Relaxed structures: Pnma BaCu2Se2(101) on R-3m Sb2Te2Se(0001)

1 cell of BaCu2Se2(101) on 4 of Sb2Te2Se(0001), with [010] along [1-210]; the film is strained by +1.3% and +0.6% in the plane and −0.8% along its normal. The learned potential PET-MAD placed the film on the substrate, for up to three pairs of terminations. DFT then relaxed up to 6 Å on each side of the interface, with the rest of the substrate held and the rest of the film rigid, and the same atoms of each slab alone.

The interface (16 Ba, 32 Cu, 24 Sb, 44 Se and 24 Te atoms), relaxed in r2SCAN+rVV10:
140
Lattice="4.1991 0 0 0 14.546 0 0 0 71.68" pbc="T T F"
Te 0.005 -0.001 7.371
Te 2.104 3.635 7.371
Te 0.005 7.272 7.371
Te 2.104 10.908 7.371
Sb 2.103 1.214 9.095
Sb 0.004 4.85 9.095
Sb 2.103 8.486 9.095
Sb 0.004 12.123 9.095
Se 0.006 2.427 10.891
Se 2.105 6.063 10.891
Se 0.006 9.7 10.891
Se 2.105 13.336 10.891
Sb 0 0 12.685
Sb 2.1 3.636 12.685
Sb 0 7.273 12.685
Sb 2.1 10.909 12.685
Te 2.1 1.212 14.419
Te 0 4.849 14.419
Te 2.1 8.485 14.419
Te 0 12.122 14.419
Te 0 2.424 17.528
Te 2.1 6.061 17.528
Te 0 9.697 17.528
Te 2.1 13.334 17.528
Sb 0 0 19.263
Sb 2.1 3.636 19.263
Sb 0 7.273 19.263
Sb 2.1 10.909 19.263
Se 2.1 1.212 21.044
Se 0 4.849 21.044
Se 2.1 8.485 21.044
Se 0 12.122 21.044
Sb 0 2.424 22.825
Sb 2.1 6.061 22.825
Sb 0 9.697 22.825
Sb 2.1 13.334 22.825
Te 0 0 24.56
Te 2.1 3.636 24.56
Te 0 7.273 24.56
Te 2.1 10.909 24.56
Te 2.1 1.212 27.669
Te 0 4.849 27.669
Te 2.1 8.485 27.669
Te 0 12.122 27.669
Sb 0 2.424 29.403
Sb 2.1 6.061 29.403
Sb 0 9.697 29.403
Sb 2.1 13.334 29.403
Se 4.198 7.243 31.06
Se 4.197 14.516 31.126
Se 2.098 10.861 31.267
Se 2.096 3.789 31.359
Sb 2.098 8.412 32.876
Sb 4.197 12.191 32.948
Sb 2.096 1.267 32.961
Sb 4.195 4.838 33.209
Te 4.198 9.642 34.476
Te 4.195 2.353 34.721
Te 2.098 13.435 34.721
Te 2.094 6.025 35.129
Se 2.101 10.612 36.967
Se 2.087 2.642 37.426
Cu 0.003 11.416 37.642
Cu 2.086 5.033 37.657
Ba 4.194 8.219 37.728
Cu 4.186 2.741 38.559
Ba 2.079 14.383 38.763
Se 4.184 5.416 38.996
Cu 2.077 10.811 39.434
Se 4.174 12.207 39.848
Se 2.084 8.519 40.412
Se 4.182 1.54 40.756
Cu 4.183 7.083 40.895
Ba 2.084 4.168 41.144
Cu 4.182 13.826 41.688
Cu 2.082 0.898 42.053
Ba 4.183 10.388 42.386
Cu 2.081 7.429 42.662
Se 2.082 13.086 42.844
Se 4.182 6.036 43.146
Se 2.083 2.508 43.931
Cu 4.185 3.775 44.151
Se 2.084 9.166 44.487
Ba 4.182 0.236 44.88
Cu 2.085 11.795 44.94
Cu 4.185 9.146 45.722
Ba 2.087 6.162 45.784
Se 4.185 11.777 46.173
Cu 2.086 2.62 46.516
Se 4.184 3.885 46.731
Se 2.083 0.355 47.514
Se 4.185 7.856 47.812
Cu 4.182 13.518 48.002
Ba 2.084 10.551 48.283
Cu 4.181 5.487 48.63
Cu 2.084 7.297 49.103
Ba 4.183 2.228 49.456
Cu 2.081 13.814 49.733
Se 2.082 4.926 49.915
Se 4.182 12.422 50.216
Se 2.083 8.893 51.002
Cu 4.185 10.16 51.221
Se 2.084 1.005 51.558
Cu 2.085 3.635 52.01
Ba 4.182 6.622 51.951
Cu 4.185 0.985 52.793
Ba 2.087 12.547 52.855
Se 4.185 3.617 53.243
Cu 2.086 9.006 53.587
Se 4.184 10.271 53.802
Se 2.083 6.74 54.584
Se 4.185 14.241 54.882
Cu 4.182 5.358 55.073
Ba 2.084 2.39 55.354
Cu 4.181 11.873 55.7
Cu 2.084 13.682 56.174
Ba 4.183 8.613 56.527
Cu 2.081 5.654 56.803
Se 2.082 11.311 56.985
Se 4.182 4.261 57.287
Se 2.083 0.733 58.072
Cu 4.185 1.999 58.292
Se 2.084 7.391 58.628
Ba 4.182 13.007 59.021
Cu 2.085 10.02 59.08
Ba 2.086 4.397 59.877
Cu 4.186 7.38 59.929
Se 4.185 10.016 60.322
Cu 2.087 0.929 60.592
Se 4.185 2.171 60.813
Se 2.083 13.288 61.665
Se 4.184 6.208 62.124
Cu 4.186 11.768 62.053
Ba 2.084 8.812 62.482
Cu 4.18 3.672 62.827
Cu 2.083 5.161 62.941
Ba 4.183 0.534 63.488
Cu 2.087 11.836 63.64
Se 2.081 3.041 64.023
Se 4.189 10.927 64.329

The strained slab of Pnma BaCu2Se2(101) alone (16 Ba, 32 Cu and 32 Se atoms), relaxed in r2SCAN+rVV10:
80
Lattice="4.1991 0 0 0 14.546 0 0 0 40.96" pbc="T T F"
Se 2.097 10.51 6.675
Se 2.101 2.433 7.027
Cu 4.198 11.324 7.46
Ba 4.192 8.287 7.823
Cu 2.045 4.457 8.139
Cu 4.197 2.665 8.167
Ba 2.083 14.392 8.738
Se 4.158 5.399 8.989
Cu 2.085 10.803 9.176
Se 4.181 12.128 9.706
Se 2.083 8.534 10.38
Se 4.183 1.519 10.66
Cu 4.175 7.053 10.873
Ba 2.074 4.146 11.192
Cu 4.18 13.796 11.592
Cu 2.082 0.883 11.988
Ba 4.182 10.38 12.339
Cu 2.08 7.42 12.616
Se 2.082 13.078 12.798
Se 4.182 6.028 13.1
Se 2.083 2.499 13.885
Cu 4.184 3.766 14.105
Se 2.083 9.157 14.441
Ba 4.182 0.228 14.834
Cu 2.084 11.787 14.893
Ba 2.086 6.154 15.738
Cu 4.185 9.137 15.676
Se 4.184 11.769 16.127
Cu 2.086 2.612 16.47
Se 4.184 3.877 16.685
Se 2.082 0.346 17.468
Se 4.184 7.847 17.766
Cu 4.181 13.51 17.956
Ba 2.084 10.542 18.237
Cu 4.181 5.479 18.584
Cu 2.083 7.288 19.057
Ba 4.182 2.219 19.41
Cu 2.08 13.806 19.687
Se 2.082 4.917 19.869
Se 4.182 12.413 20.17
Se 2.083 8.885 20.956
Cu 4.184 10.151 21.175
Se 2.083 0.997 21.512
Ba 4.182 6.614 21.905
Cu 2.084 3.626 21.964
Cu 4.185 0.977 22.747
Ba 2.086 12.539 22.809
Se 4.184 3.608 23.197
Cu 2.086 8.997 23.541
Se 4.184 10.262 23.756
Se 2.082 6.732 24.538
Se 4.184 14.233 24.836
Cu 4.181 5.349 25.027
Ba 2.084 2.382 25.308
Cu 4.181 11.864 25.654
Cu 2.083 13.674 26.128
Ba 4.182 8.605 26.48
Cu 2.08 5.645 26.757
Se 2.082 11.303 26.939
Se 4.182 4.253 27.241
Se 2.083 0.725 28.026
Cu 4.184 1.991 28.246
Se 2.083 7.382 28.582
Cu 2.084 10.012 29.034
Ba 4.182 12.999 28.975
Ba 2.085 4.389 29.831
Cu 4.185 7.372 29.883
Se 4.184 10.008 30.275
Cu 2.086 0.921 30.545
Se 4.184 2.163 30.767
Se 2.082 13.28 31.619
Cu 4.186 11.76 32.007
Se 4.184 6.199 32.078
Ba 2.083 8.804 32.436
Cu 4.179 3.663 32.781
Cu 2.083 5.152 32.895
Ba 4.182 0.525 33.442
Cu 2.087 11.827 33.594
Se 2.08 3.033 33.977
Se 4.188 10.919 34.283

The interface (16 Ba, 32 Cu, 24 Sb, 44 Se and 24 Te atoms), relaxed in r2SCAN+rVV10:
140
Lattice="4.1991 0 0 0 14.546 0 0 0 71.68" pbc="T T F"
Te 0.005 -0.001 7.187
Te 2.104 3.635 7.187
Te 0.005 7.272 7.187
Te 2.104 10.908 7.187
Sb 2.103 1.214 8.91
Sb 0.004 4.85 8.91
Sb 2.103 8.486 8.91
Sb 0.004 12.123 8.91
Se 0.006 2.427 10.707
Se 2.105 6.063 10.707
Se 0.006 9.7 10.707
Se 2.105 13.336 10.707
Sb 0 0 12.5
Sb 2.1 3.636 12.5
Sb 0 7.273 12.5
Sb 2.1 10.909 12.5
Te 2.1 1.212 14.235
Te 0 4.849 14.235
Te 2.1 8.485 14.235
Te 0 12.122 14.235
Te 0 2.424 17.344
Te 2.1 6.061 17.344
Te 0 9.697 17.344
Te 2.1 13.334 17.344
Sb 0 0 19.078
Sb 2.1 3.636 19.078
Sb 0 7.273 19.078
Sb 2.1 10.909 19.078
Se 2.1 1.212 20.86
Se 0 4.849 20.86
Se 2.1 8.485 20.86
Se 0 12.122 20.86
Sb 0 2.424 22.641
Sb 2.1 6.061 22.641
Sb 0 9.697 22.641
Sb 2.1 13.334 22.641
Te 0 0 24.375
Te 2.1 3.636 24.375
Te 0 7.273 24.375
Te 2.1 10.909 24.375
Te 2.1 1.212 27.484
Te 0 4.849 27.484
Te 2.1 8.485 27.484
Te 0 12.122 27.484
Sb 0 2.424 29.219
Sb 2.1 6.061 29.219
Sb 0 9.697 29.219
Sb 2.1 13.334 29.219
Se 2.108 3.587 30.926
Se 4.193 0.012 31.04
Se 2.086 10.886 30.968
Se 4.184 7.364 31.1
Sb 4.198 4.762 32.708
Sb 2.091 1.275 32.801
Sb 4.181 12.128 32.752
Sb 2.088 8.479 32.886
Te 2.11 5.93 34.423
Te 2.078 13.364 34.438
Te 4.191 2.469 34.572
Te 4.173 9.789 34.702
Se 1.984 7.684 37.139
Se 4.074 14.515 37.248
Cu 4.085 8.826 37.261
Ba 1.958 11.924 37.673
Cu 4.064 2.102 38.266
Cu 1.972 0.599 38.41
Ba 4.066 5.733 38.793
Se 1.964 3.129 39.109
Cu 1.927 8.744 39.255
Se 4.046 10.158 39.505
Se 1.963 13.582 40.402
Cu 4.064 12.336 40.598
Se 1.96 6.942 40.967
Ba 4.061 1.293 41.326
Cu 1.961 4.287 41.308
Cu 4.061 6.919 42.16
Ba 1.962 9.903 42.222
Se 4.06 4.287 42.61
Cu 1.962 13.444 42.954
Se 4.059 12.179 43.169
Se 1.958 1.164 43.952
Se 4.061 8.209 44.25
Cu 4.057 2.546 44.44
Ba 1.96 5.514 44.721
Cu 4.057 10.577 45.068
Cu 1.959 8.768 45.541
Ba 4.058 13.837 45.894
Cu 1.956 2.25 46.17
Se 1.958 11.139 46.352
Se 4.058 3.643 46.654
Se 1.959 7.171 47.44
Cu 4.061 5.905 47.659
Se 1.96 0.514 47.995
Ba 4.058 9.443 48.389
Cu 1.96 12.43 48.448
Cu 4.061 0.533 49.23
Ba 1.962 3.517 49.293
Se 4.06 12.448 49.681
Cu 1.962 7.059 50.024
Se 4.059 5.794 50.239
Se 1.958 9.325 51.022
Se 4.061 1.824 51.32
Cu 4.057 10.707 51.511
Ba 1.96 13.675 51.791
Cu 4.057 4.192 52.138
Cu 1.959 2.382 52.612
Ba 4.058 7.452 52.964
Cu 1.956 10.411 53.241
Se 1.958 4.754 53.423
Se 4.058 11.804 53.724
Se 1.959 0.786 54.51
Cu 4.061 14.065 54.729
Se 1.96 8.674 55.066
Ba 4.058 3.057 55.459
Cu 1.96 6.045 55.518
Cu 4.061 8.694 56.301
Ba 1.962 11.678 56.363
Se 4.06 6.063 56.751
Cu 1.962 0.673 57.095
Se 4.059 13.954 57.31
Se 1.958 2.939 58.093
Se 4.061 9.984 58.39
Cu 4.057 4.322 58.581
Ba 1.96 7.289 58.862
Cu 4.057 12.352 59.209
Cu 1.959 10.661 59.592
Ba 4.054 1.063 59.985
Cu 1.956 3.958 60.336
Se 1.959 12.949 60.546
Se 4.059 5.432 60.799
Se 1.96 9.002 61.512
Cu 4.058 7.678 61.99
Se 1.946 2.301 62.212
Ba 4.061 11.238 62.449
Cu 1.971 14.046 62.93
Cu 4.037 1.379 63.055
Ba 1.961 5.208 63.335
Cu 1.958 8.28 63.791
Se 4.072 13.865 64.113
Se 4.059 7.401 64.52

The strained slab of Pnma BaCu2Se2(101) alone (16 Ba, 32 Cu and 32 Se atoms), relaxed in r2SCAN+rVV10:
80
Lattice="4.1991 0 0 0 14.546 0 0 0 40.96" pbc="T T F"
Se 1.958 7.862 6.648
Se 4.053 14.51 6.972
Cu 4.057 8.724 7.384
Ba 1.954 12.007 7.519
Cu 4.052 2.065 8.06
Cu 1.952 0.619 8.157
Ba 4.054 5.746 8.502
Se 1.953 3.14 8.873
Cu 1.955 8.67 8.92
Se 4.053 10.211 9.345
Se 1.953 13.638 10.188
Cu 4.053 12.403 10.408
Se 1.954 6.956 10.687
Ba 4.053 1.333 11.101
Cu 1.954 4.322 11.062
Cu 4.054 6.938 11.925
Ba 1.956 9.922 11.987
Se 4.054 4.306 12.376
Cu 1.955 13.463 12.719
Se 4.053 12.198 12.934
Se 1.952 1.183 13.717
Se 4.054 8.228 14.015
Cu 4.051 2.565 14.205
Ba 1.953 5.533 14.486
Cu 4.05 10.596 14.833
Cu 1.953 8.787 15.306
Ba 4.052 13.856 15.659
Cu 1.95 2.269 15.936
Se 1.951 11.158 16.118
Se 4.051 3.662 16.419
Se 1.952 7.19 17.205
Cu 4.054 5.924 17.424
Se 1.953 0.533 17.761
Ba 4.051 9.462 18.154
Cu 1.954 12.449 18.213
Cu 4.054 0.552 18.996
Ba 1.956 3.536 19.058
Se 4.054 12.467 19.446
Cu 1.955 7.078 19.79
Se 4.053 5.813 20.005
Se 1.952 9.344 20.787
Se 4.054 1.843 21.085
Cu 4.051 10.726 21.276
Ba 1.953 13.694 21.557
Cu 4.05 4.211 21.903
Cu 1.953 2.401 22.377
Ba 4.052 7.471 22.73
Cu 1.95 10.43 23.006
Se 1.951 4.773 23.188
Se 4.051 11.823 23.49
Se 1.952 0.805 24.275
Cu 4.054 14.084 24.494
Se 1.953 8.693 24.831
Ba 4.051 3.076 25.224
Cu 1.954 6.064 25.283
Cu 4.054 8.713 26.066
Ba 1.956 11.697 26.128
Se 4.054 6.082 26.517
Cu 1.955 0.692 26.86
Se 4.053 13.973 27.075
Se 1.952 2.958 27.858
Se 4.054 10.003 28.156
Cu 4.051 4.34 28.346
Ba 1.953 7.308 28.627
Cu 4.05 12.371 28.974
Cu 1.952 10.68 29.357
Ba 4.047 1.082 29.751
Cu 1.95 3.977 30.101
Se 1.953 12.968 30.311
Se 4.052 5.451 30.564
Se 1.954 9.021 31.277
Cu 4.051 7.697 31.755
Se 1.94 2.32 31.977
Ba 4.055 11.256 32.214
Cu 1.965 14.064 32.695
Cu 4.03 1.398 32.821
Ba 1.955 5.226 33.1
Cu 1.951 8.299 33.556
Se 4.066 13.884 33.879
Se 4.053 7.42 34.286

The interface (16 Ba, 32 Cu, 24 Sb, 44 Se and 24 Te atoms), relaxed in r2SCAN+rVV10:
140
Lattice="4.1991 0 0 0 14.546 0 0 0 71.68" pbc="T T F"
Te 0.005 -0.001 6.608
Te 2.104 3.635 6.608
Te 0.005 7.272 6.608
Te 2.104 10.908 6.608
Sb 2.103 1.214 8.332
Sb 0.004 4.85 8.332
Sb 2.103 8.486 8.332
Sb 0.004 12.123 8.332
Se 0.006 2.427 10.128
Se 2.105 6.063 10.128
Se 0.006 9.7 10.128
Se 2.105 13.336 10.128
Sb 0 0 11.922
Sb 2.1 3.636 11.922
Sb 0 7.273 11.922
Sb 2.1 10.909 11.922
Te 2.1 1.212 13.656
Te 0 4.849 13.656
Te 2.1 8.485 13.656
Te 0 12.122 13.656
Te 0 2.424 16.765
Te 2.1 6.061 16.765
Te 0 9.697 16.765
Te 2.1 13.334 16.765
Sb 0 0 18.5
Sb 2.1 3.636 18.5
Sb 0 7.273 18.5
Sb 2.1 10.909 18.5
Se 2.1 1.212 20.281
Se 0 4.849 20.281
Se 2.1 8.485 20.281
Se 0 12.122 20.281
Sb 0 2.424 22.062
Sb 2.1 6.061 22.062
Sb 0 9.697 22.062
Sb 2.1 13.334 22.062
Te 0 0 23.797
Te 2.1 3.636 23.797
Te 0 7.273 23.797
Te 2.1 10.909 23.797
Te 2.1 1.212 26.906
Te 0 4.849 26.906
Te 2.1 8.485 26.906
Te 0 12.122 26.906
Sb 0 2.424 28.64
Sb 2.1 6.061 28.64
Sb 0 9.697 28.64
Sb 2.1 13.334 28.64
Se 2.092 10.969 30.39
Se 4.184 14.529 30.392
Se 2.098 3.664 30.461
Se 4.199 7.227 30.482
Sb 2.087 1.172 32.228
Sb 4.193 4.943 32.224
Sb 4.197 12.072 32.16
Sb 2.103 8.493 32.264
Te 2.092 13.27 33.912
Te 4.173 2.326 34
Te 2.097 6.178 33.986
Te 0.001 9.717 33.979
Se 1.997 4.098 36.397
Ba 1.988 0.699 36.936
Cu 4.095 3.436 37.066
Se 4.085 12.813 37.721
Cu 1.985 11.646 37.901
Se 1.984 9.268 38.557
Se 4.086 2.175 39.123
Cu 4.084 8.363 39.307
Ba 1.982 4.967 39.448
Cu 4.075 14.333 39.678
Cu 1.986 1.6 40.286
Ba 4.08 11.237 40.617
Cu 1.985 8.312 40.844
Se 1.979 13.797 41.061
Se 4.08 6.769 41.238
Se 1.981 3.272 42.137
Cu 4.082 4.539 42.356
Se 1.982 9.93 42.693
Ba 4.08 1.001 43.086
Cu 1.982 12.559 43.145
Cu 4.082 9.91 43.928
Ba 1.984 6.926 43.99
Se 4.082 12.541 44.378
Cu 1.984 3.385 44.721
Se 4.081 4.65 44.937
Se 1.98 1.119 45.719
Se 4.082 8.62 46.017
Cu 4.079 14.283 46.208
Ba 1.982 11.315 46.489
Cu 4.079 6.252 46.835
Cu 1.981 8.061 47.309
Ba 4.08 2.992 47.661
Cu 1.978 0.033 47.938
Se 1.98 5.69 48.12
Se 4.08 13.186 48.422
Se 1.981 9.658 49.207
Cu 4.082 10.924 49.426
Se 1.982 1.769 49.763
Cu 1.982 4.399 50.215
Ba 4.08 7.386 50.156
Cu 4.082 1.75 50.998
Ba 1.984 13.312 51.06
Se 4.082 4.381 51.449
Cu 1.984 9.77 51.792
Se 4.081 11.035 52.007
Se 1.98 7.505 52.79
Se 4.082 0.46 53.088
Cu 4.079 6.122 53.278
Ba 1.982 3.155 53.559
Cu 4.079 12.637 53.906
Cu 1.981 14.447 54.379
Ba 4.08 9.377 54.732
Cu 1.978 6.418 55.008
Se 1.98 12.075 55.191
Se 4.08 5.025 55.492
Se 1.981 1.497 56.278
Cu 4.082 2.764 56.497
Se 1.982 8.155 56.833
Ba 4.08 13.772 57.227
Cu 1.982 10.784 57.286
Ba 1.984 5.151 58.131
Cu 4.082 8.135 58.069
Se 4.082 10.767 58.519
Cu 1.984 1.609 58.862
Se 4.081 2.875 59.078
Se 1.979 13.971 60.025
Se 4.082 6.907 60.157
Cu 4.074 12.449 60.321
Ba 1.981 9.479 60.561
Cu 4.076 4.536 60.861
Cu 1.98 6.384 61.475
Ba 4.078 1.24 61.906
Cu 1.973 12.347 61.888
Se 1.979 3.965 62.07
Se 4.075 11.401 62.6
Cu 4.082 9.048 63.244
Se 1.98 7.872 63.486
Ba 4.079 5.451 64.097
Cu 1.985 2.772 64.228
Se 4.086 2.293 65.077

The strained slab of Pnma BaCu2Se2(101) alone (16 Ba, 32 Cu and 32 Se atoms), relaxed in r2SCAN+rVV10:
80
Lattice="4.1991 0 0 0 14.546 0 0 0 43.2" pbc="T T F"
Se 1.973 3.889 7.146
Cu 4.073 3.412 7.941
Ba 1.97 0.72 8.098
Se 4.069 12.838 8.739
Cu 1.969 11.672 8.964
Se 1.968 9.306 9.59
Se 4.073 2.196 10.134
Ba 1.972 4.913 10.3
Cu 4.067 8.383 10.32
Cu 4.063 14.352 10.729
Cu 1.974 1.615 11.324
Ba 4.07 11.238 11.63
Cu 1.97 8.279 11.852
Se 1.967 13.801 12.062
Se 4.072 6.739 12.181
Se 1.971 3.285 13.129
Cu 4.072 4.552 13.348
Se 1.972 9.943 13.685
Ba 4.07 1.014 14.078
Cu 1.972 12.572 14.137
Cu 4.072 9.923 14.92
Ba 1.974 6.939 14.982
Se 4.072 12.554 15.371
Cu 1.974 3.397 15.714
Se 4.071 4.663 15.929
Se 1.97 1.132 16.712
Se 4.072 8.633 17.01
Cu 4.069 14.296 17.2
Ba 1.972 11.328 17.481
Cu 4.069 6.265 17.828
Cu 1.971 8.074 18.301
Ba 4.07 3.005 18.654
Cu 1.968 0.045 18.931
Se 1.97 5.703 19.113
Se 4.07 13.199 19.414
Se 1.971 9.671 20.2
Cu 4.072 10.937 20.419
Se 1.972 1.782 20.756
Ba 4.07 7.399 21.149
Cu 1.972 4.412 21.208
Cu 4.072 1.762 21.991
Ba 1.974 13.325 22.053
Se 4.072 4.394 22.441
Cu 1.974 9.783 22.785
Se 4.071 11.048 23
Se 1.97 7.517 23.782
Se 4.072 0.472 24.08
Cu 4.069 6.135 24.271
Ba 1.972 3.167 24.552
Cu 4.069 12.65 24.898
Cu 1.971 14.46 25.372
Ba 4.07 9.39 25.724
Cu 1.968 6.431 26.001
Se 1.97 12.088 26.183
Se 4.07 5.038 26.485
Se 1.971 1.51 27.27
Cu 4.072 2.777 27.489
Se 1.972 8.168 27.826
Ba 4.07 13.785 28.219
Cu 1.972 10.797 28.278
Ba 1.974 5.164 29.123
Cu 4.072 8.148 29.061
Se 4.072 10.779 29.512
Cu 1.974 1.622 29.855
Se 4.071 2.888 30.07
Se 1.969 13.983 31.017
Se 4.072 6.919 31.149
Cu 4.064 12.462 31.314
Ba 1.971 9.492 31.553
Cu 4.066 4.548 31.854
Cu 1.97 6.397 32.467
Ba 4.068 1.253 32.898
Cu 1.963 12.36 32.881
Se 1.969 3.977 33.063
Se 4.065 11.414 33.593
Cu 4.072 9.061 34.237
Se 1.97 7.885 34.479
Ba 4.069 5.464 35.089
Cu 1.975 2.785 35.221
Se 4.076 2.306 36.069
